Relaxed structures from a DFT study of Bi at the coincidence interface of Cu(111) with two sheets of graphene

They can include metastable forms and reference structures, such as a clean host or a free molecule. Learned potentials proposed many of the starting structures, and made any amorphous part.

A periodic cell (BiCu107), relaxed in r2SCAN+rVV10:
108
Lattice="10.6787 0 0 0 10.6787 0 0 0 10.6787" pbc="T T T"
Cu 3.539 0.001 0
Bi 7.119 0 0
Cu 1.778 1.788 0.001
Cu 5.245 1.875 0
Cu 8.994 1.874 -0.001
Cu 0.029 3.59 0
Cu 3.529 3.59 0
Cu 7.12 3.58 0
Cu 1.779 5.339 0
Cu 5.33 5.339 0.001
Cu 8.907 5.339 -0.001
Cu 0.03 7.088 0
Cu 3.529 7.088 0
Cu 7.117 7.098 0
Cu 5.244 8.804 0.001
Cu 8.993 8.803 0
Cu 1.78 8.89 -0.001
Cu 0.02 10.677 0
Cu 1.78 -0.001 1.789
Cu 0.023 1.796 1.798
Cu 3.535 1.797 1.798
Cu 1.778 3.57 1.791
Cu 5.323 3.584 1.797
Cu 8.916 3.584 1.797
Cu 0.01 5.34 1.79
Cu 3.55 5.339 1.791
Cu 7.119 5.34 1.788
Cu 1.78 7.108 1.791
Cu 5.322 7.094 1.797
Cu 8.915 7.095 1.796
Cu 0.025 8.882 1.796
Cu 3.536 8.881 1.798
Cu 5.244 -0.001 1.876
Cu 7.118 1.873 1.876
Cu 7.118 8.804 1.875
Cu 8.993 10.678 1.875
Cu 0.03 -0.001 3.59
Cu 3.53 0 3.591
Cu 1.779 1.791 3.571
Cu 5.322 1.797 3.584
Cu 8.915 1.795 3.585
Cu 0.008 3.57 3.569
Cu 3.549 3.57 3.569
Cu 7.119 3.589 3.59
Cu 1.779 5.339 3.567
Cu 5.328 5.34 3.57
Cu 8.909 5.34 3.57
Cu 0.009 7.109 3.569
Cu 3.549 7.108 3.57
Cu 7.119 7.089 3.59
Cu 1.78 8.887 3.571
Cu 5.322 8.881 3.585
Cu 8.915 8.882 3.584
Cu 7.119 10.677 3.582
Cu 1.779 0 5.339
Cu 5.332 0 5.34
Cu 8.905 -0.001 5.339
Cu 0.01 1.791 5.339
Cu 3.549 1.791 5.339
Cu 7.12 1.787 5.339
Cu 1.779 3.568 5.34
Cu 5.327 3.57 5.34
Cu 8.909 3.57 5.339
Cu 0.007 5.34 5.34
Cu 3.552 5.339 5.339
Cu 7.118 5.339 5.339
Cu 1.779 7.111 5.339
Cu 5.328 7.108 5.34
Cu 8.91 7.109 5.339
Cu 0.01 8.887 5.34
Cu 3.549 8.887 5.339
Cu 7.117 8.891 5.339
Cu 0.029 0 7.087
Cu 3.529 0 7.088
Cu 7.118 0.001 7.097
Cu 1.778 1.791 7.108
Cu 5.323 1.797 7.095
Cu 8.915 1.798 7.093
Cu 0.009 3.571 7.109
Cu 3.55 3.569 7.11
Cu 7.118 3.589 7.089
Cu 1.78 5.339 7.112
Cu 5.329 5.338 7.109
Cu 8.909 5.339 7.109
Cu 0.009 7.108 7.109
Cu 3.55 7.108 7.11
Cu 7.118 7.089 7.088
Cu 1.779 8.887 7.108
Cu 5.322 8.883 7.093
Cu 8.915 8.882 7.095
Cu 5.244 0.001 8.803
Cu 8.993 0 8.803
Cu 7.119 1.874 8.804
Cu 7.119 8.805 8.803
Cu 1.778 0 8.89
Cu 0.023 1.797 8.88
Cu 3.533 1.797 8.882
Cu 1.778 3.57 8.888
Cu 5.322 3.583 8.883
Cu 8.915 3.584 8.882
Cu 0.009 5.34 8.888
Cu 3.549 5.338 8.889
Cu 7.118 5.338 8.89
Cu 1.781 7.108 8.888
Cu 5.321 7.094 8.882
Cu 8.914 7.094 8.882
Cu 0.024 8.881 8.881
Cu 3.535 8.883 8.881

A periodic cell (BiCu108), relaxed in r2SCAN+rVV10:
109
Lattice="10.6787 0 0 0 10.6787 0 0 0 10.6787" pbc="T T T"
Cu 0.066 7.146 0.068
Cu 3.489 7.146 0.067
Bi 1.778 0.115 1.778
Cu 5.422 0.115 1.778
Cu 8.815 0.116 1.779
Cu 7.117 1.827 1.779
Cu 3.677 1.942 1.776
Cu 10.559 1.943 1.78
Cu 1.78 3.639 1.778
Cu 5.459 3.572 1.778
Cu 8.773 3.569 1.778
Cu 3.814 5.23 1.777
Cu 10.415 5.226 1.778
Cu 7.118 5.385 1.778
Cu 1.772 6.104 1.778
Cu 5.387 7.135 1.778
Cu 8.849 7.135 1.778
Cu 1.782 8.187 1.778
Cu 7.118 8.948 1.778
Cu 3.89 9.007 1.779
Cu 10.35 9.005 1.781
Cu 0.067 7.145 3.49
Cu 3.489 7.145 3.488
Cu 7.119 0.049 3.593
Cu 5.379 1.842 3.6
Cu 8.855 1.844 3.601
Cu 3.61 3.601 3.611
Cu 7.116 3.619 3.602
Cu 10.626 3.602 3.612
Cu 5.373 5.394 3.599
Cu 8.862 5.392 3.602
Cu 7.119 7.16 3.574
Cu 5.392 8.932 3.613
Cu 8.846 8.931 3.615
Cu 3.667 0.07 3.668
Cu 10.567 0.07 3.67
Cu 1.777 1.941 3.678
Cu 1.779 5.23 3.817
Cu 1.776 9.006 3.888
Cu 5.333 7.159 5.333
Cu 8.901 7.157 5.335
Cu 5.381 0.046 5.381
Cu 8.855 0.046 5.382
Cu 1.778 0.113 5.423
Cu 3.599 1.842 5.381
Cu 7.117 1.839 5.366
Cu 10.636 1.843 5.381
Cu 5.364 3.622 5.365
Cu 8.87 3.623 5.366
Cu 3.601 5.395 5.374
Cu 7.117 5.404 5.359
Cu 10.635 5.394 5.375
Cu 1.778 7.136 5.387
Cu 3.612 8.932 5.39
Cu 7.118 8.924 5.366
Cu 10.622 8.931 5.393
Cu 1.779 3.571 5.461
Cu 3.59 0.049 7.117
Cu 7.117 0.041 7.117
Cu 10.645 0.05 7.118
Cu 1.78 1.827 7.117
Cu 5.365 1.839 7.117
Cu 8.87 1.838 7.117
Cu 3.602 3.619 7.117
Cu 7.118 3.626 7.118
Cu 10.633 3.619 7.118
Cu 1.778 5.386 7.118
Cu 5.36 5.404 7.118
Cu 8.876 5.404 7.118
Cu 3.574 7.161 7.118
Cu 7.118 7.16 7.118
Cu 10.661 7.161 7.119
Cu 1.777 8.949 7.118
Cu 5.365 8.924 7.118
Cu 8.87 8.925 7.118
Cu 1.779 0.116 8.813
Cu 1.778 3.57 8.774
Cu 1.778 7.136 8.849
Cu 3.613 8.932 8.845
Cu 10.622 8.934 8.844
Cu 5.38 0.046 8.853
Cu 8.854 0.047 8.854
Cu 3.6 1.844 8.852
Cu 7.117 1.838 8.869
Cu 10.637 1.842 8.854
Cu 5.366 3.623 8.869
Cu 8.87 3.621 8.87
Cu 3.601 5.393 8.861
Cu 7.118 5.404 8.876
Cu 10.635 5.392 8.862
Cu 5.335 7.158 8.901
Cu 8.903 7.158 8.903
Cu 7.118 8.925 8.869
Cu 1.778 9.008 10.347
Cu 1.78 5.227 10.418
Cu 7.117 0.049 10.643
Cu 3.668 0.07 10.566
Cu 10.568 0.072 10.567
Cu 5.38 1.843 10.633
Cu 8.854 1.843 10.636
Cu 1.78 1.942 10.558
Cu 3.611 3.602 10.623
Cu 7.116 3.619 10.633
Cu 10.625 3.599 10.624
Cu 5.373 5.394 10.634
Cu 8.861 5.392 10.634
Cu 5.391 8.931 10.621
Cu 8.846 8.934 10.622
Cu 7.119 7.161 10.661

A periodic cell (BiC52Cu83), relaxed in r2SCAN+rVV10 with the first 38 atoms held:
136
Lattice="7.5521 4.3602 0 -7.5521 4.3602 0 0 0 22.0995" pbc="T T T"
C -0.976 0.972 15.995
C 1.734 1.643 15.992
C 3.09 1.979 15.993
C -0.589 2.314 15.988
C 0.766 2.649 15.987
C -2.912 2.985 15.992
C -1.557 3.321 15.987
C 3.477 3.32 15.992
C -5.236 3.655 15.992
C 4.833 3.656 15.995
C -3.881 3.991 15.993
C 1.154 3.991 15.98
C 2.509 4.326 15.987
C -6.204 4.662 15.993
C -1.17 4.662 15.98
C 0.186 4.997 15.978
C 5.22 4.997 15.995
C -3.493 5.333 15.992
C -2.138 5.668 15.987
C 2.897 5.668 15.988
C 4.252 6.003 15.995
C 0.573 6.339 15.98
C 1.929 6.674 15.987
C -1.75 7.01 15.988
C -0.395 7.345 15.987
C -0.008 8.686 15.992
Cu -1.072 1.363 19.25
Cu 5.219 3.543 19.25
Cu 3.962 5.725 19.25
Cu 1.446 1.365 19.251
Cu -4.851 3.544 19.251
Cu -2.331 3.541 19.253
Cu 0.188 3.544 19.256
Cu 2.705 3.545 19.253
Cu -3.59 5.722 19.251
Cu -1.074 5.722 19.256
Cu 1.443 5.726 19.256
Cu 0.183 7.905 19.253
Cu -2.326 2.094 1.205
Cu 0.193 2.095 1.21
Cu 2.71 2.091 1.211
Cu -6.105 4.274 1.211
Cu -3.586 4.274 1.21
Cu -1.066 4.274 1.211
Cu 1.449 4.273 1.21
Cu 3.967 4.272 1.206
Cu 6.485 4.273 1.209
Cu -2.328 6.452 1.211
Cu 0.189 6.456 1.212
Cu 2.707 6.454 1.206
Cu -1.065 1.369 3.248
Cu -4.843 3.548 3.249
Cu -2.324 3.548 3.249
Cu 2.711 3.548 3.249
Cu 5.227 3.547 3.248
Cu 1.452 5.728 3.249
Cu 3.969 5.728 3.243
Cu 1.452 1.369 3.253
Cu 0.192 3.547 3.258
Cu -3.583 5.729 3.258
Cu -1.065 5.727 3.253
Cu 0.194 7.908 3.258
Cu 0.19 0.642 5.294
Cu -3.585 2.818 5.286
Cu -1.073 2.817 5.3
Cu 1.451 2.819 5.295
Cu 3.967 2.824 5.299
Cu -4.844 4.998 5.294
Cu -2.325 4.998 5.295
Cu 0.19 5.001 5.296
Cu 2.709 5 5.286
Cu 5.224 5.001 5.286
Cu -1.07 7.18 5.294
Cu 1.453 7.178 5.299
Cu -2.33 2.091 7.338
Cu 0.199 2.102 7.327
Cu 2.715 2.089 7.329
Cu -6.107 4.276 7.327
Cu -3.583 4.269 7.324
Cu -1.057 4.275 7.328
Cu 1.457 4.277 7.326
Cu 3.969 4.281 7.339
Cu 6.482 4.277 7.324
Cu -2.326 6.447 7.327
Cu 0.19 6.46 7.329
Cu 2.717 6.451 7.339
Cu -0.973 1.369 9.357
Cu 1.456 1.371 9.374
Cu 0.196 3.55 9.368
Cu 2.67 3.474 9.364
Cu 5.279 3.472 9.357
Cu -4.882 3.627 9.358
Cu -2.279 3.627 9.358
Cu -3.579 5.729 9.368
Cu -1.06 5.728 9.374
Cu 1.368 5.728 9.363
Cu 0.198 7.911 9.367
Bi 3.974 5.729 9.911
C 0.353 1.271 12.743
C 1.709 1.607 12.725
C -0.228 3.619 12.742
C -1.196 4.625 12.739
C -4.875 4.961 12.744
C -3.52 5.296 12.745
C -0.809 5.967 12.724
C -0.034 8.65 12.75
C -0.615 2.278 12.775
C 2.096 2.949 12.755
C 3.451 3.284 12.804
C -5.262 3.619 12.784
C 1.128 3.955 12.756
C 6.163 3.955 12.792
C -2.551 4.29 12.771
C 1.515 5.296 12.799
C 0.547 6.302 12.752
C -3.133 6.638 12.757
C -1.777 6.974 12.752
C 0.934 7.644 12.751
C -1.968 1.943 12.857
C -4.295 2.615 12.87
C -2.938 2.95 12.855
C 3.838 4.623 12.89
C 5.196 4.96 12.876
C 2.868 5.632 12.887
Cu 0.185 0.639 21.273
Cu -3.591 2.817 21.273
Cu -1.07 2.818 21.274
Cu 1.448 2.818 21.274
Cu 3.962 2.814 21.273
Cu -4.85 4.996 21.272
Cu -2.332 4.995 21.274
Cu 0.188 4.999 21.276
Cu 2.705 4.998 21.273
Cu 5.221 4.997 21.271
Cu -1.075 7.177 21.273
Cu 1.442 7.179 21.274

A periodic cell (BiC52Cu83), relaxed in r2SCAN+rVV10 with the first 38 atoms held:
136
Lattice="7.5521 4.3602 0 -7.5521 4.3602 0 0 0 22.0995" pbc="T T T"
C -0.976 0.972 15.995
C 1.734 1.643 15.992
C 3.09 1.979 15.993
C -0.589 2.314 15.988
C 0.766 2.649 15.987
C -2.912 2.985 15.992
C -1.557 3.321 15.987
C 3.477 3.32 15.992
C -5.236 3.655 15.992
C 4.833 3.656 15.995
C -3.881 3.991 15.993
C 1.154 3.991 15.98
C 2.509 4.326 15.987
C -6.204 4.662 15.993
C -1.17 4.662 15.98
C 0.186 4.997 15.978
C 5.22 4.997 15.995
C -3.493 5.333 15.992
C -2.138 5.668 15.987
C 2.897 5.668 15.988
C 4.252 6.003 15.995
C 0.573 6.339 15.98
C 1.929 6.674 15.987
C -1.75 7.01 15.988
C -0.395 7.345 15.987
C -0.008 8.686 15.992
Cu -1.072 1.363 19.25
Cu 5.219 3.543 19.25
Cu 3.962 5.725 19.25
Cu 1.446 1.365 19.251
Cu -4.851 3.544 19.251
Cu -2.331 3.541 19.253
Cu 0.188 3.544 19.256
Cu 2.705 3.545 19.253
Cu -3.59 5.722 19.251
Cu -1.074 5.722 19.256
Cu 1.443 5.726 19.256
Cu 0.183 7.905 19.253
Cu -2.328 2.094 1.21
Cu 0.192 2.095 1.21
Cu 2.712 2.095 1.21
Cu -6.101 4.275 1.206
Cu -3.582 4.275 1.21
Cu -1.066 4.271 1.212
Cu 1.45 4.273 1.212
Cu 3.967 4.277 1.21
Cu 6.484 4.275 1.206
Cu -2.327 6.453 1.209
Cu 0.191 6.454 1.207
Cu 2.709 6.454 1.21
Cu -1.065 1.369 3.248
Cu 1.454 1.37 3.249
Cu 5.229 3.549 3.248
Cu -4.84 3.55 3.248
Cu -1.064 5.729 3.249
Cu 1.452 5.729 3.249
Cu 0.194 7.91 3.243
Cu 2.713 3.549 3.253
Cu -2.323 3.55 3.253
Cu 0.195 3.55 3.258
Cu -3.582 5.729 3.258
Cu 3.971 5.729 3.257
Cu 0.193 0.641 5.286
Cu -3.584 2.823 5.294
Cu -1.066 2.819 5.295
Cu 1.453 2.82 5.296
Cu 3.968 2.822 5.296
Cu -4.847 4.999 5.301
Cu -2.324 5 5.296
Cu 0.193 5.005 5.299
Cu 2.708 5.003 5.294
Cu 5.231 5 5.297
Cu -1.065 7.182 5.286
Cu 1.45 7.183 5.286
Cu -2.329 2.098 7.326
Cu 0.197 2.091 7.327
Cu 2.721 2.096 7.33
Cu -6.105 4.274 7.339
Cu -3.577 4.283 7.328
Cu -1.059 4.272 7.33
Cu 1.452 4.27 7.329
Cu 3.969 4.282 7.326
Cu 6.495 4.274 7.336
Cu -2.316 6.459 7.326
Cu 0.196 6.463 7.338
Cu 2.707 6.46 7.323
Cu 1.502 1.449 9.369
Cu -1.102 1.453 9.358
Cu 2.719 3.55 9.373
Cu -4.748 3.55 9.361
Cu -2.32 3.555 9.371
Cu 0.201 3.554 9.369
Cu 5.149 3.552 9.359
Cu -3.575 5.732 9.368
Cu -1.102 5.658 9.366
Cu 1.506 5.656 9.36
Cu 3.976 5.731 9.362
Bi 0.202 7.915 9.908
C -2.983 2.987 12.738
C 2.051 2.986 12.732
C 3.407 3.322 12.739
C -0.272 3.657 12.742
C 1.083 3.993 12.743
C -2.596 4.328 12.736
C 3.794 4.663 12.748
C -3.564 5.334 12.741
C 0.309 1.31 12.827
C 1.664 1.645 12.776
C -2.015 1.98 12.759
C -0.659 2.315 12.768
C -4.339 2.651 12.771
C -5.305 3.657 12.828
C -1.24 4.663 12.75
C -4.92 4.998 12.778
C 5.149 4.999 12.788
C 1.47 5.334 12.779
C 2.826 5.67 12.76
C -0.854 6.004 12.814
C -3.177 6.676 12.754
C -1.823 7.011 12.817
C 6.115 3.993 12.857
C 7.472 4.33 12.898
C 0.503 6.338 12.854
C 0.892 7.681 12.897
Cu 0.187 0.638 21.273
Cu -3.591 2.818 21.272
Cu -1.073 2.816 21.273
Cu 1.447 2.816 21.274
Cu 3.965 2.818 21.272
Cu -4.845 4.999 21.273
Cu -2.329 4.997 21.274
Cu 0.186 4.996 21.276
Cu 2.703 4.997 21.273
Cu 5.219 4.999 21.271
Cu -1.072 7.179 21.273
Cu 1.445 7.179 21.274

A periodic cell (BiC52Cu83), relaxed in r2SCAN+rVV10 with the first 38 atoms held:
136
Lattice="7.5521 4.3602 0 -7.5521 4.3602 0 0 0 22.0995" pbc="T T T"
C -0.976 0.972 15.995
C 1.734 1.643 15.992
C 3.09 1.979 15.993
C -0.589 2.314 15.988
C 0.766 2.649 15.987
C -2.912 2.985 15.992
C -1.557 3.321 15.987
C 3.477 3.32 15.992
C -5.236 3.655 15.992
C 4.833 3.656 15.995
C -3.881 3.991 15.993
C 1.154 3.991 15.98
C 2.509 4.326 15.987
C -6.204 4.662 15.993
C -1.17 4.662 15.98
C 0.186 4.997 15.978
C 5.22 4.997 15.995
C -3.493 5.333 15.992
C -2.138 5.668 15.987
C 2.897 5.668 15.988
C 4.252 6.003 15.995
C 0.573 6.339 15.98
C 1.929 6.674 15.987
C -1.75 7.01 15.988
C -0.395 7.345 15.987
C -0.008 8.686 15.992
Cu -1.072 1.363 19.25
Cu 5.219 3.543 19.25
Cu 3.962 5.725 19.25
Cu 1.446 1.365 19.251
Cu -4.851 3.544 19.251
Cu -2.331 3.541 19.253
Cu 0.188 3.544 19.256
Cu 2.705 3.545 19.253
Cu -3.59 5.722 19.251
Cu -1.074 5.722 19.256
Cu 1.443 5.726 19.256
Cu 0.183 7.905 19.253
Cu -2.327 2.092 1.209
Cu 0.188 2.093 1.211
Cu 2.708 2.094 1.21
Cu -6.104 4.274 1.206
Cu -3.585 4.274 1.206
Cu -1.066 4.274 1.211
Cu 1.451 4.271 1.212
Cu 3.966 4.272 1.21
Cu 6.482 4.277 1.21
Cu -2.325 6.455 1.21
Cu 0.189 6.453 1.21
Cu 2.707 6.453 1.206
Cu 1.45 1.368 3.249
Cu -4.843 3.548 3.243
Cu -2.325 3.548 3.249
Cu -3.583 5.728 3.249
Cu 1.45 5.728 3.25
Cu 3.967 5.727 3.248
Cu 0.192 7.909 3.249
Cu -1.066 1.368 3.257
Cu 0.192 3.549 3.254
Cu 2.71 3.549 3.258
Cu 5.228 3.547 3.253
Cu -1.067 5.728 3.258
Cu 0.193 0.639 5.298
Cu -3.588 2.821 5.285
Cu -1.069 2.822 5.295
Cu 1.449 2.818 5.296
Cu 3.967 2.818 5.295
Cu -4.845 4.999 5.286
Cu -2.332 4.997 5.3
Cu 0.19 4.999 5.298
Cu 2.707 5.004 5.299
Cu 5.222 5.001 5.294
Cu -1.069 7.181 5.296
Cu 1.449 7.181 5.286
Cu -2.331 2.098 7.324
Cu 0.186 2.096 7.328
Cu 2.709 2.088 7.327
Cu -6.095 4.272 7.337
Cu -3.591 4.271 7.337
Cu -1.063 4.282 7.33
Cu 1.454 4.27 7.332
Cu 3.965 4.267 7.326
Cu 6.483 4.281 7.327
Cu -2.317 6.454 7.328
Cu 0.198 6.458 7.328
Cu 2.709 6.461 7.338
Cu -1.065 1.372 9.364
Cu 1.41 1.447 9.363
Cu -2.237 3.55 9.363
Cu 2.714 3.548 9.367
Cu 5.233 3.548 9.369
Cu 0.194 3.552 9.375
Cu -1.061 5.731 9.368
Cu 1.411 5.655 9.371
Cu 4.016 5.652 9.356
Cu -3.536 5.805 9.363
Cu 0.109 7.913 9.362
Bi -4.839 3.551 9.91
C -0.553 2.314 12.74
C 2.158 2.986 12.749
C 3.513 3.321 12.748
C -0.166 3.656 12.73
C 1.19 3.992 12.733
C 6.224 3.991 12.746
C -1.134 4.662 12.742
C -0.747 6.004 12.745
C -1.716 7.01 12.743
C 0.415 1.308 12.768
C 1.771 1.644 12.793
C -1.908 1.979 12.771
C -2.875 2.985 12.832
C -2.489 4.327 12.798
C 3.901 4.663 12.764
C 5.256 4.998 12.757
C -3.458 5.334 12.813
C 1.577 5.333 12.776
C 2.933 5.668 12.819
C 0.608 6.339 12.79
C -3.071 6.675 12.754
C 0.993 7.68 12.848
C 0.027 8.687 12.788
C -4.231 2.647 12.886
C -5.202 3.657 12.905
C -4.813 5.001 12.865
Cu 0.184 0.639 21.272
Cu -3.591 2.817 21.273
Cu -1.074 2.818 21.274
Cu 1.444 2.816 21.274
Cu 3.963 2.815 21.273
Cu -4.849 4.997 21.273
Cu -2.33 4.998 21.275
Cu 0.188 4.998 21.276
Cu 2.703 4.995 21.273
Cu 5.219 4.997 21.271
Cu -1.072 7.179 21.273
Cu 1.444 7.179 21.274

A periodic cell (BiC52Cu83), relaxed in r2SCAN+rVV10 with the first 38 atoms held:
136
Lattice="7.5521 4.3602 0 -7.5521 4.3602 0 0 0 22.0995" pbc="T T T"
C -0.976 0.972 15.995
C 1.734 1.643 15.992
C 3.09 1.979 15.993
C -0.589 2.314 15.988
C 0.766 2.649 15.987
C -2.912 2.985 15.992
C -1.557 3.321 15.987
C 3.477 3.32 15.992
C -5.236 3.655 15.992
C 4.833 3.656 15.995
C -3.881 3.991 15.993
C 1.154 3.991 15.98
C 2.509 4.326 15.987
C -6.204 4.662 15.993
C -1.17 4.662 15.98
C 0.186 4.997 15.978
C 5.22 4.997 15.995
C -3.493 5.333 15.992
C -2.138 5.668 15.987
C 2.897 5.668 15.988
C 4.252 6.003 15.995
C 0.573 6.339 15.98
C 1.929 6.674 15.987
C -1.75 7.01 15.988
C -0.395 7.345 15.987
C -0.008 8.686 15.992
Cu -1.072 1.363 19.25
Cu 5.219 3.543 19.25
Cu 3.962 5.725 19.25
Cu 1.446 1.365 19.251
Cu -4.851 3.544 19.251
Cu -2.331 3.541 19.253
Cu 0.188 3.544 19.256
Cu 2.705 3.545 19.253
Cu -3.59 5.722 19.251
Cu -1.074 5.722 19.256
Cu 1.443 5.726 19.256
Cu 0.183 7.905 19.253
Cu -2.329 2.093 1.208
Cu 0.19 2.093 1.206
Cu 2.708 2.093 1.21
Cu -6.105 4.273 1.211
Cu -3.588 4.276 1.211
Cu -1.07 4.273 1.207
Cu 1.45 4.274 1.207
Cu 3.969 4.275 1.209
Cu 6.485 4.271 1.21
Cu -2.329 6.453 1.212
Cu 0.189 6.455 1.211
Cu 2.709 6.455 1.21
Cu -1.067 1.368 3.248
Cu 1.45 1.368 3.249
Cu -2.326 3.548 3.249
Cu 0.192 3.548 3.244
Cu 2.71 3.549 3.249
Cu -1.068 5.728 3.25
Cu 1.451 5.729 3.249
Cu -4.842 3.548 3.253
Cu 5.227 3.55 3.252
Cu -3.583 5.728 3.258
Cu 3.967 5.728 3.257
Cu 0.192 7.909 3.257
Cu 0.19 0.644 5.297
Cu -3.588 2.821 5.296
Cu -1.069 2.821 5.285
Cu 1.447 2.821 5.286
Cu 3.965 2.822 5.295
Cu -4.847 5.001 5.296
Cu -2.325 4.998 5.299
Cu 0.189 4.999 5.287
Cu 2.702 4.998 5.3
Cu 5.224 5 5.295
Cu -1.07 7.178 5.294
Cu 1.449 7.18 5.296
Cu -2.322 2.099 7.325
Cu 0.192 2.102 7.336
Cu 2.704 2.098 7.327
Cu -6.105 4.27 7.329
Cu -3.588 4.281 7.331
Cu -1.062 4.271 7.34
Cu 1.444 4.271 7.339
Cu 3.972 4.282 7.327
Cu 6.489 4.27 7.326
Cu 0.191 6.45 7.326
Cu -2.332 6.455 7.329
Cu 2.715 6.456 7.329
Cu -1.11 1.297 9.358
Cu 1.499 1.298 9.363
Cu -4.842 3.55 9.374
Cu -2.412 3.549 9.368
Cu 2.802 3.548 9.362
Cu 5.231 3.551 9.369
Cu -3.58 5.729 9.369
Cu 3.968 5.729 9.364
Cu -1.105 5.808 9.363
Cu 1.494 5.807 9.364
Cu 0.195 7.914 9.366
Bi 0.195 3.551 9.909
C -4.325 2.656 12.737
C -5.294 3.662 12.733
C 6.131 3.997 12.747
C -4.907 5.004 12.744
C -3.551 5.339 12.744
C -3.164 6.68 12.743
C -1.809 7.016 12.742
C 0.903 7.686 12.742
C 0.321 1.313 12.818
C 1.677 1.649 12.802
C -2.002 1.984 12.8
C -2.97 2.991 12.767
C 2.066 2.991 12.835
C 3.42 3.327 12.768
C -2.583 4.333 12.779
C 7.486 4.332 12.76
C -1.229 4.669 12.842
C 3.807 4.668 12.757
C 5.163 5.003 12.756
C 1.485 5.34 12.818
C 2.839 5.675 12.766
C -0.841 6.009 12.787
C 0.516 6.345 12.78
C -0.648 2.318 12.868
C -0.261 3.662 12.902
C 1.099 3.999 12.887
Cu 0.186 0.636 21.272
Cu -3.59 2.819 21.272
Cu -1.072 2.817 21.273
Cu 1.446 2.817 21.274
Cu 3.961 2.818 21.273
Cu -4.851 4.997 21.272
Cu -2.334 4.997 21.274
Cu 0.186 4.997 21.276
Cu 2.706 4.999 21.274
Cu 5.222 4.998 21.271
Cu -1.075 7.177 21.273
Cu 1.444 7.177 21.274

A periodic cell (C52Cu84), relaxed in r2SCAN+rVV10 with the first 38 atoms held:
136
Lattice="7.5521 4.3602 0 -7.5521 4.3602 0 0 0 22.0995" pbc="T T T"
C -0.976 0.972 15.995
C 1.734 1.643 15.992
C 3.09 1.979 15.993
C -0.589 2.314 15.988
C 0.766 2.649 15.987
C -2.912 2.985 15.992
C -1.557 3.321 15.987
C 3.477 3.32 15.992
C -5.236 3.655 15.992
C 4.833 3.656 15.995
C -3.881 3.991 15.993
C 1.154 3.991 15.98
C 2.509 4.326 15.987
C -6.204 4.662 15.993
C -1.17 4.662 15.98
C 0.186 4.997 15.978
C 5.22 4.997 15.995
C -3.493 5.333 15.992
C -2.138 5.668 15.987
C 2.897 5.668 15.988
C 4.252 6.003 15.995
C 0.573 6.339 15.98
C 1.929 6.674 15.987
C -1.75 7.01 15.988
C -0.395 7.345 15.987
C -0.008 8.686 15.992
Cu -1.072 1.363 19.25
Cu 5.219 3.543 19.25
Cu 3.962 5.725 19.25
Cu 1.446 1.365 19.251
Cu -4.851 3.544 19.251
Cu -2.331 3.541 19.253
Cu 0.188 3.544 19.256
Cu 2.705 3.545 19.253
Cu -3.59 5.722 19.251
Cu -1.074 5.722 19.256
Cu 1.443 5.726 19.256
Cu 0.183 7.905 19.253
Cu -2.327 2.093 1.232
Cu 0.191 2.093 1.233
Cu 2.708 2.093 1.233
Cu -6.103 4.274 1.233
Cu -3.586 4.273 1.233
Cu -1.068 4.273 1.234
Cu 1.45 4.273 1.234
Cu 3.967 4.273 1.232
Cu 6.484 4.274 1.232
Cu -2.327 6.453 1.233
Cu 0.19 6.454 1.234
Cu 2.708 6.453 1.233
Cu -1.069 1.366 3.286
Cu 1.449 1.366 3.287
Cu -4.845 3.546 3.287
Cu -2.328 3.546 3.287
Cu 0.19 3.546 3.287
Cu 2.708 3.546 3.287
Cu 5.225 3.546 3.286
Cu -3.586 5.726 3.287
Cu -1.069 5.726 3.287
Cu 1.448 5.726 3.287
Cu 3.965 5.726 3.286
Cu 0.189 7.907 3.286
Cu 0.189 0.639 5.339
Cu -3.588 2.819 5.34
Cu -1.07 2.819 5.34
Cu 1.448 2.819 5.341
Cu 3.965 2.818 5.34
Cu -4.846 4.999 5.34
Cu -2.328 4.998 5.341
Cu 0.189 4.999 5.341
Cu 2.706 4.999 5.34
Cu 5.223 4.999 5.339
Cu -1.07 7.179 5.34
Cu 1.447 7.179 5.34
Cu -2.324 2.095 7.385
Cu 0.195 2.096 7.387
Cu 2.712 2.095 7.388
Cu -6.099 4.276 7.387
Cu -3.583 4.275 7.388
Cu -1.065 4.275 7.389
Cu 1.453 4.275 7.389
Cu 3.97 4.275 7.386
Cu 6.488 4.276 7.385
Cu -2.323 6.454 7.388
Cu 0.194 6.455 7.388
Cu 2.71 6.456 7.387
Cu -1.066 1.37 9.417
Cu 1.453 1.37 9.422
Cu -4.843 3.548 9.422
Cu -2.326 3.548 9.421
Cu 0.193 3.549 9.423
Cu 2.713 3.546 9.421
Cu 5.231 3.548 9.417
Cu -3.581 5.727 9.423
Cu -1.064 5.728 9.423
Cu 1.452 5.727 9.423
Cu 3.969 5.727 9.417
Cu 0.195 7.911 9.42
C 0.342 1.325 12.692
C 1.697 1.66 12.686
C -1.982 1.996 12.7
C -0.626 2.331 12.695
C -4.305 2.667 12.692
C -2.95 3.002 12.695
C 2.085 3.002 12.688
C 3.44 3.338 12.693
C -5.274 3.673 12.686
C -0.239 3.673 12.687
C 1.116 4.008 12.686
C 6.151 4.008 12.699
C -2.563 4.344 12.689
C 7.506 4.343 12.693
C -1.207 4.679 12.687
C 3.827 4.68 12.699
C -4.887 5.015 12.686
C 5.183 5.015 12.703
C -3.531 5.35 12.686
C 1.504 5.35 12.686
C 2.859 5.686 12.694
C -0.82 6.021 12.686
C 0.535 6.356 12.685
C -3.144 6.692 12.691
C -1.789 7.027 12.693
C 0.923 7.698 12.687
Cu 0.186 0.638 21.285
Cu -3.592 2.817 21.285
Cu -1.073 2.816 21.286
Cu 1.445 2.817 21.287
Cu 3.962 2.816 21.285
Cu -4.849 4.997 21.285
Cu -2.333 4.996 21.286
Cu 0.185 4.997 21.289
Cu 2.703 4.997 21.286
Cu 5.22 4.997 21.283
Cu -1.074 7.178 21.286
Cu 1.443 7.178 21.287
